Relaxed structures: P63/mmc Tm(0001) on Pm-3m NiAl(111)

4 cells of Tm(0001) on 3 of NiAl(111), with [2-1-10] along [1-21]; the film is strained by −1.4% and −1.4% in the plane and +1.2% along its normal. The learned potential PET-MAD placed the film on the substrate, for up to three pairs of terminations. DFT then relaxed up to 6 Å on each side of the interface, with the rest of the substrate held and the rest of the film rigid, and the same atoms of each slab alone.

The interface (Al21Ni21Tm20), relaxed in r2SCAN+rVV10:
62
Lattice="0 6.9988 0 -6.0611 -3.4994 0 0 0 38.4" pbc="T T F"
Al -4.045 -2.334 7.178
Al -2.024 1.165 7.178
Al -0.004 4.665 7.178
Ni -4.043 -0.001 7.987
Ni -0.002 -0.001 7.987
Ni -2.022 3.498 7.987
Al -2.024 -1.168 8.678
Al -4.044 2.331 8.678
Al -0.004 2.331 8.678
Ni -4.045 -2.335 9.613
Ni -2.024 1.164 9.613
Ni -0.004 4.664 9.613
Al -4.042 -0.001 10.409
Al -0.002 -0.001 10.409
Al -2.022 3.498 10.409
Ni -2.022 -1.168 11.222
Ni -4.043 2.331 11.222
Ni -0.002 2.331 11.222
Al -4.043 -2.334 12.059
Al -2.023 1.165 12.059
Al -0.002 4.664 12.059
Ni -4.047 -0.005 12.889
Ni -0.002 0.004 12.888
Ni -2.028 3.502 12.89
Al -2.017 -1.162 13.72
Al -4.044 2.324 13.72
Al -0.013 2.337 13.721
Ni -4.044 -2.333 14.464
Ni -2.021 1.165 14.563
Ni -0.002 4.664 14.555
Al -4.042 0.011 15.348
Al -2.013 3.493 15.347
Al -0.011 6.991 15.347
Ni -2.002 -1.156 16.226
Ni -4.04 2.309 16.225
Ni -0.021 2.342 16.225
Al -4.042 4.664 16.826
Al -6.06 1.164 17.062
Al -2.02 1.164 17.075
Ni -4.046 -0.205 17.754
Ni -5.884 3.593 17.753
Ni -2.192 3.606 17.754
Tm -4.037 1.632 19.391
Tm -0.604 2.675 19.389
Tm -1.416 6.178 19.391
Tm -4.04 4.663 19.702
Tm -2.012 1.159 22.337
Tm -4.977 -0.524 22.406
Tm -5.132 2.941 22.406
Tm -1.993 4.57 22.404
Tm -4.037 1.151 25.133
Tm -1.007 2.901 25.133
Tm -4.037 4.65 25.133
Tm -1.007 6.4 25.133
Tm -5.043 -0.599 28.067
Tm -2.012 1.151 28.067
Tm -5.043 2.9 28.067
Tm -2.012 4.65 28.067
Tm -4.034 1.137 30.885
Tm -1.003 2.886 30.885
Tm -4.034 4.636 30.885
Tm -1.003 6.386 30.885

The strained slab of P63/mmc Tm(0001) alone (Tm20), relaxed in r2SCAN+rVV10:
20
Lattice="0 6.9988 0 -6.0611 -3.4994 0 0 0 25.6" pbc="T T F"
Tm -4.031 1.14 7.302
Tm -1 2.889 7.3
Tm -4.032 4.64 7.298
Tm -1 6.389 7.297
Tm -5.038 -0.603 10.03
Tm -2.008 1.147 10.03
Tm -5.038 2.897 10.029
Tm -2.008 4.646 10.029
Tm -4.027 1.15 12.81
Tm -0.996 2.9 12.81
Tm -4.027 4.65 12.81
Tm -0.996 6.399 12.81
Tm -5.032 -0.6 15.744
Tm -2.002 1.15 15.744
Tm -5.032 2.9 15.744
Tm -2.002 4.649 15.744
Tm -4.024 1.136 18.561
Tm -0.993 2.886 18.561
Tm -4.024 4.636 18.561
Tm -0.993 6.385 18.561

The interface (Al21Ni21Tm20), relaxed in r2SCAN+rVV10:
62
Lattice="0 6.9988 0 -6.0611 -3.4994 0 0 0 38.4" pbc="T T F"
Ni -6.06 -1.168 7.156
Ni -4.04 2.332 7.156
Ni -2.019 5.831 7.156
Al -4.041 -2.333 7.668
Al -2.02 1.166 7.668
Al 0 4.665 7.668
Ni -4.04 0 8.503
Ni -6.06 3.499 8.503
Ni -2.02 3.499 8.503
Al -2.022 -1.167 9.412
Al -4.042 2.332 9.412
Al -0.001 2.332 9.412
Ni -4.043 -2.334 10.204
Ni -2.022 1.165 10.204
Ni -0.002 4.664 10.204
Al -4.042 -0.001 10.998
Al -0.001 -0.001 10.998
Al -2.021 3.499 10.998
Ni -6.06 -1.166 11.849
Ni -2.019 -1.166 11.849
Ni -4.039 2.333 11.849
Al -2.019 1.164 12.657
Al -4.037 4.667 12.657
Al 0 4.667 12.657
Ni -6.024 -3.476 13.528
Ni -4.077 0.02 13.531
Ni -2.018 3.457 13.528
Al -2.02 -1.166 14.202
Al -4.041 2.333 14.372
Al 0 2.334 14.376
Ni -4.029 -2.325 15.118
Ni -2.021 1.153 15.119
Ni -0.015 4.673 15.119
Al -5.989 -3.454 16.052
Al -4.118 0.044 16.056
Al -2.021 3.415 16.052
Ni -2.023 -1.165 16.473
Ni -4.043 2.336 16.989
Ni -0.002 2.335 17
Al -2.022 0.903 17.529
Al -3.812 4.794 17.529
Al -0.23 4.803 17.529
Tm -5.471 -3.135 19.485
Tm -4.655 0.336 19.486
Tm -2.016 2.807 19.484
Tm -2.022 -1.165 19.78
Tm -0.01 2.346 22.407
Tm -2.954 0.66 22.453
Tm -6.054 2.24 22.454
Tm -3.14 4.138 22.451
Tm -5.065 -2.912 25.189
Tm -2.034 -1.162 25.189
Tm -5.065 0.588 25.189
Tm -2.034 2.338 25.189
Tm -3.04 0.587 28.123
Tm -0.009 2.337 28.123
Tm -3.04 4.087 28.123
Tm -0.009 5.837 28.123
Tm -5.062 0.574 30.94
Tm -2.031 2.323 30.94
Tm -5.062 4.073 30.94
Tm -2.031 5.823 30.94
